Relaxed crystal structures

LaMo3N5 (Cmcm), relaxed in r2SCAN:
{"group": "Cmcm", "cell": {"a": 2.915, "b": 7.314, "c": 19.333}, "sites": [["La", "4a", 0, 0, 0], ["Mo", "4c", 0, 0.4635, 0.25], ["Mo", "8f", 0, 0.2517, 0.6428], ["N", "4c", 0, 0.7639, 0.25], ["N", "8f", 0, 0.0337, 0.167], ["N", "8f", 0, 0.2934, 0.0725]]}

LaMo3N5 (P4/mmm), relaxed in r2SCAN:
{"group": "P4/mmm", "cell": {"a": 4.058, "c": 20.015}, "sites": [["La", "1a", 0, 0, 0], ["La", "2g", 0, 0, 0.4019], ["Mo", "2h", 0.5, 0.5, 0.0956], ["Mo", "4i", 0, 0.5, 0.2], ["Mo", "2h", 0.5, 0.5, 0.3067], ["Mo", "1d", 0.5, 0.5, 0.5], ["N", "1c", 0.5, 0.5, 0], ["N", "4i", 0, 0.5, 0.0972], ["N", "2g", 0, 0, 0.2004], ["N", "4i", 0, 0.5, 0.303], ["N", "2h", 0.5, 0.5, 0.4008], ["N", "2e", 0, 0.5, 0.5]]}

LaMo3N5 (P1), relaxed in r2SCAN:
{"group": "P1", "cell": {"a": 5.839, "b": 5.045, "c": 15.21, "alpha": 84.39, "beta": 89.97, "gamma": 89.98}, "sites": [["La", "1a", 0.07, 0.457, 0.468], ["La", "1a", 0.5662, 0.8882, 0.4597], ["La", "1a", 0.5699, 0.3465, 0.8593], ["La", "1a", 0.0697, 0.753, 0.8697], ["Mo", "1a", 0.0696, 0.3371, 0.0709], ["Mo", "1a", 0.5692, 0.3373, 0.0733], ["Mo", "1a", 0.3205, 0.8363, 0.0716], ["Mo", "1a", 0.8184, 0.8364, 0.0713], ["Mo", "1a", 0.0578, 0.6275, 0.2568], ["Mo", "1a", 0.5816, 0.6234, 0.2605], ["Mo", "1a", 0.3189, 0.0501, 0.2575], ["Mo", "1a", 0.8202, 0.0547, 0.2593], ["Mo", "1a", 0.0701, 0.7553, 0.6611], ["Mo", "1a", 0.5702, 0.754, 0.6669], ["Mo", "1a", 0.3199, 0.2506, 0.6644], ["Mo", "1a", 0.8206, 0.2507, 0.6644], ["N", "1a", 0.0694, 0.0309, -0.0093], ["N", "1a", 0.5697, 0.0254, -0.0071], ["N", "1a", 0.3223, 0.5269, -0.0104], ["N", "1a", 0.8168, 0.5272, -0.0108], ["N", "1a", 0.0698, 0.9837, 0.1585], ["N", "1a", 0.5694, 0.9793, 0.16], ["N", "1a", 0.3182, 0.4797, 0.1595], ["N", "1a", 0.8201, 0.4781, 0.1591], ["N", "1a", 0.0705, 0.2403, 0.3199], ["N", "1a", 0.5685, 0.2348, 0.3233], ["N", "1a", 0.3164, 0.7157, 0.3455], ["N", "1a", 0.8255, 0.7254, 0.3514], ["N", "1a", 0.0706, 0.1069, 0.5809], ["N", "1a", 0.5706, 0.1119, 0.587], ["N", "1a", 0.326, 0.6132, 0.5805], ["N", "1a", 0.8142, 0.6137, 0.5805], ["N", "1a", 0.0701, 0.0631, 0.7422], ["N", "1a", 0.5702, 0.0591, 0.7476], ["N", "1a", 0.3141, 0.5646, 0.7471], ["N", "1a", 0.826, 0.5647, 0.7471]]}

LaMo3N5 (Pm), relaxed in r2SCAN:
{"group": "Pm", "cell": {"a": 5.041, "b": 5.801, "c": 30.37, "beta": 86.56}, "sites": [["La", "1a", 0.516, 0, 0.32], ["La", "1b", 0.9268, 0.5, 0.3253], ["La", "1b", 0.4409, 0.5, 0.5268], ["La", "1a", 0.8536, 0, 0.5214], ["La", "1a", 0.3692, 0, 0.725], ["La", "1b", 0.7783, 0.5, 0.7302], ["La", "1b", 0.3052, 0.5, 0.9298], ["La", "1a", 0.7153, 0, 0.9283], ["Mo", "1a", 0.3087, 0, 0.0333], ["Mo", "1b", 0.3098, 0.5, 0.0355], ["Mo", "2c", 0.8077, 0.2505, 0.0329], ["Mo", "1a", 0.6383, 0, 0.126], ["Mo", "1b", 0.6489, 0.5, 0.1266], ["Mo", "2c", 0.076, 0.2352, 0.1257], ["Mo", "1a", 0.9123, 0, 0.2196], ["Mo", "1b", 0.9126, 0.5, 0.218], ["Mo", "2c", 0.4087, 0.2507, 0.2173], ["Mo", "1a", 0.5385, 0, 0.4236], ["Mo", "1b", 0.539, 0.5, 0.4209], ["Mo", "2c", 0.0427, 0.2495, 0.4223], ["Mo", "1a", 0.7563, 0, 0.6272], ["Mo", "1b", 0.7573, 0.5, 0.6245], ["Mo", "2c", 0.2528, 0.25, 0.6259], ["Mo", "1a", 0.3909, 0, 0.831], ["Mo", "1b", 0.3927, 0.5, 0.8278], ["Mo", "2c", 0.8954, 0.2501, 0.8295], ["N", "1a", -0.0076, 0, -0.0074], ["N", "1b", -0.0126, 0.5, -0.0059], ["N", "2c", 0.4887, 0.2521, -0.007], ["N", "1a", 0.9571, 0, 0.0767], ["N", "1b", 0.9599, 0.5, 0.0784], ["N", "2c", 0.4573, 0.2472, 0.0803], ["N", "1a", 0.2628, 0, 0.1714], ["N", "1b", 0.259, 0.5, 0.1699], ["N", "2c", 0.7599, 0.2471, 0.1747], ["N", "1a", 0.2274, 0, 0.258], ["N", "1b", 0.2328, 0.5, 0.2568], ["N", "2c", 0.7301, 0.2524, 0.2597], ["N", "1a", 0.2206, 0, 0.3828], ["N", "1b", 0.2264, 0.5, 0.3804], ["N", "2c", 0.7196, 0.244, 0.3804], ["N", "1a", 0.1936, 0, 0.4632], ["N", "1b", 0.1941, 0.5, 0.4607], ["N", "2c", 0.69, 0.2554, 0.4634], ["N", "1a", 0.1017, 0, 0.5871], ["N", "1b", 0.1006, 0.5, 0.5846], ["N", "2c", 0.6055, 0.2448, 0.5845], ["N", "1a", 0.0708, 0, 0.6672], ["N", "1b", 0.0737, 0.5, 0.6646], ["N", "2c", 0.5756, 0.2552, 0.6672], ["N", "1a", 0.0751, 0, 0.7911], ["N", "1b", 0.0757, 0.5, 0.7885], ["N", "2c", 0.5728, 0.2443, 0.7883], ["N", "1a", 0.0475, 0, 0.8715], ["N", "1b", 0.045, 0.5, 0.8688], ["N", "2c", 0.5433, 0.2552, 0.8713]]}

LaMo3N5 (Pma2), relaxed in r2SCAN:
{"group": "Pma2", "cell": {"a": 5.8, "b": 15.178, "c": 5.019}, "sites": [["La", "2c", 0.25, 0.306, 0.29], ["La", "2c", 0.25, 0.7046, 0.7012], ["Mo", "2c", 0.25, 0.0917, 0.345], ["Mo", "2c", 0.25, 0.9061, 0.3442], ["Mo", "4d", 0.0009, 0.0929, 0.8461], ["Mo", "2c", 0.25, 0.4974, 0.6418], ["Mo", "2b", 0, 0.5, 0.1379], ["N", "2c", 0.25, -0.0008, 0.0115], ["N", "2a", 0, 0, 0.5126], ["N", "2c", 0.25, 0.1712, 0.0099], ["N", "2c", 0.25, 0.8266, 0.0157], ["N", "4d", 0.0024, 0.1748, 0.5104], ["N", "2c", 0.25, 0.4168, -0.0297], ["N", "2c", 0.25, 0.5783, -0.0261], ["N", "4d", -0.0062, 0.4166, 0.476]]}

LaMo3N5 (Pbcm), no spin, relaxed in r2SCAN:
{"group": "Pbcm", "cell": {"a": 5.021, "b": 30.287, "c": 5.8}, "sites": [["La", "4d", 0.1904, 0.1474, 0.25], ["La", "4d", 0.2203, 0.8474, 0.25], ["Mo", "4c", 0.6282, 0.25, 0], ["Mo", "4d", 0.132, 0.2513, 0.25], ["Mo", "4d", 0.1669, 0.9546, 0.25], ["Mo", "4d", 0.1677, 0.5465, 0.25], ["Mo", "8e", 0.3341, 0.046, 0.501], ["N", "4a", 0, 0, 0], ["N", "4d", 0.4605, 0.2916, 0.25], ["N", "4d", 0.4638, 0.2107, 0.25], ["N", "4d", 0.4957, 0.5864, 0.25], ["N", "4d", 0.4977, 0.4146, 0.25], ["N", "4d", 0.4994, 0.5003, 0.25], ["N", "8e", 0.0011, 0.5871, 0.5024], ["N", "8e", 0.034, 0.7082, 0.006]]}

LaMo3N5 (Pma2), relaxed in r2SCAN:
{"group": "Pma2", "cell": {"a": 5.817, "b": 30.308, "c": 5.035}, "sites": [["La", "2c", 0.25, 0.1999, 0.29], ["La", "2c", 0.25, 0.8054, 0.7008], ["La", "2c", 0.25, 0.401, 0.7031], ["La", "2c", 0.25, 0.6043, 0.2933], ["Mo", "2c", 0.25, -0.0003, 0.3449], ["Mo", "2a", 0, 0, 0.8448], ["Mo", "2c", 0.25, 0.0919, 0.3444], ["Mo", "2c", 0.25, 0.907, 0.3432], ["Mo", "4d", 0.0008, 0.0925, 0.8459], ["Mo", "2c", 0.25, 0.2951, 0.6429], ["Mo", "2c", 0.25, 0.7023, 0.6422], ["Mo", "4d", -0.0008, 0.2965, 0.1384], ["Mo", "2c", 0.25, 0.4987, 0.3525], ["Mo", "2b", 0, 0.5, 0.8566], ["N", "2c", 0.25, 0.0447, 0.011], ["N", "2c", 0.25, 0.9546, 0.0112], ["N", "4d", -0.0008, 0.0453, 0.512], ["N", "2c", 0.25, 0.1313, 0.0095], ["N", "2c", 0.25, 0.8676, 0.0146], ["N", "4d", 0.002, 0.1332, 0.5101], ["N", "2c", 0.25, 0.2544, 0.9697], ["N", "2c", 0.25, 0.7431, 0.9751], ["N", "4d", -0.0062, 0.2545, 0.4769], ["N", "2c", 0.25, 0.3348, 0.9736], ["N", "2c", 0.25, 0.6627, 0.9734], ["N", "4d", 0.0055, 0.3375, 0.4766], ["N", "2c", 0.25, 0.4587, 0.0234], ["N", "2c", 0.25, 0.5388, 0.0211], ["N", "4d", -0.0053, 0.4586, 0.5184]]}

LaMo3N5 (P21), relaxed in r2SCAN:
{"group": "P2_1", "cell": {"a": 5.799, "b": 5.022, "c": 15.181, "beta": 90.02}, "sites": [["La", "2a", 0.8763, 0.29, 0.3062], ["La", "2a", 0.3751, 0.705, 0.2948], ["Mo", "2a", 0.875, 0.3468, 0.092], ["Mo", "2a", 0.3752, 0.3459, 0.0938], ["Mo", "2a", 0.1242, 0.848, 0.0929], ["Mo", "2a", 0.6259, 0.8477, 0.0924], ["Mo", "2a", 0.8738, 0.6467, 0.4988], ["Mo", "2a", 0.3764, 0.6435, 0.5018], ["N", "2a", 0.8743, 0.0137, -0.001], ["N", "2a", 0.3756, 0.0139, -0.0002], ["N", "2a", 0.875, 0.0112, 0.1713], ["N", "2a", 0.3753, 0.0174, 0.1729], ["N", "2a", 0.1227, 0.5125, 0.175], ["N", "2a", 0.6277, 0.5124, 0.1747], ["N", "2a", 0.877, 0.9751, 0.4189], ["N", "2a", 0.3727, 0.9773, 0.4213], ["N", "2a", 0.13, 0.4806, 0.417], ["N", "2a", 0.6204, 0.4815, 0.4151]]}

CaMo3N5 (Pma2), no spin, relaxed in r2SCAN:
{"group": "Pma2", "cell": {"a": 5.764, "b": 14.833, "c": 4.997}, "sites": [["Ca", "2c", 0.25, 0.3031, 0.29], ["Ca", "2c", 0.25, 0.7034, 0.6742], ["Mo", "2c", 0.25, 0.094, 0.3224], ["Mo", "2c", 0.25, 0.9037, 0.3208], ["Mo", "4d", 0.0007, 0.0954, 0.8232], ["Mo", "2c", 0.25, 0.495, 0.6396], ["Mo", "2b", 0, 0.5, 0.1377], ["N", "2c", 0.25, -0.0005, -0.011], ["N", "2a", 0, 0, 0.4893], ["N", "2c", 0.25, 0.1752, -0.0094], ["N", "2c", 0.25, 0.8237, -0.0105], ["N", "4d", 0.0018, 0.178, 0.4884], ["N", "2c", 0.25, 0.417, -0.03], ["N", "2c", 0.25, 0.579, -0.0334], ["N", "4d", -0.0044, 0.4168, 0.4729]]}

CaMo3N5 (Pma2), no spin, relaxed in r2SCAN:
{"group": "Pma2", "cell": {"a": 5.781, "b": 29.593, "c": 5.018}, "sites": [["Ca", "2c", 0.25, 0.1996, 0.2929], ["Ca", "2c", 0.25, 0.8034, 0.6768], ["Ca", "2c", 0.25, 0.3998, 0.6721], ["Ca", "2c", 0.25, 0.6021, 0.29], ["Mo", "2c", 0.25, -0.0002, 0.3245], ["Mo", "2a", 0, 0, 0.8244], ["Mo", "2c", 0.25, 0.0944, 0.3247], ["Mo", "2c", 0.25, 0.9042, 0.3227], ["Mo", "4d", 0.0008, 0.0952, 0.8255], ["Mo", "2c", 0.25, 0.2947, 0.6419], ["Mo", "2c", 0.25, 0.6993, 0.6418], ["Mo", "4d", 0.0007, 0.2977, 0.1403], ["Mo", "2c", 0.25, 0.4964, 0.3209], ["Mo", "2b", 0, 0.5, 0.822], ["N", "2c", 0.25, 0.046, -0.0085], ["N", "2c", 0.25, 0.9537, -0.0091], ["N", "4d", -0.0008, 0.0464, 0.4914], ["N", "2c", 0.25, 0.1347, -0.0072], ["N", "2c", 0.25, 0.8648, -0.0085], ["N", "4d", 0.0013, 0.1361, 0.4907], ["N", "2c", 0.25, 0.2555, 0.9715], ["N", "2c", 0.25, 0.742, 0.9697], ["N", "4d", -0.0048, 0.2557, 0.475], ["N", "2c", 0.25, 0.3367, 0.9658], ["N", "2c", 0.25, 0.6611, 0.972], ["N", "4d", 0.004, 0.3389, 0.4732], ["N", "2c", 0.25, 0.4583, -0.0087], ["N", "2c", 0.25, 0.5391, -0.0036], ["N", "4d", -0.0043, 0.4585, 0.4896]]}
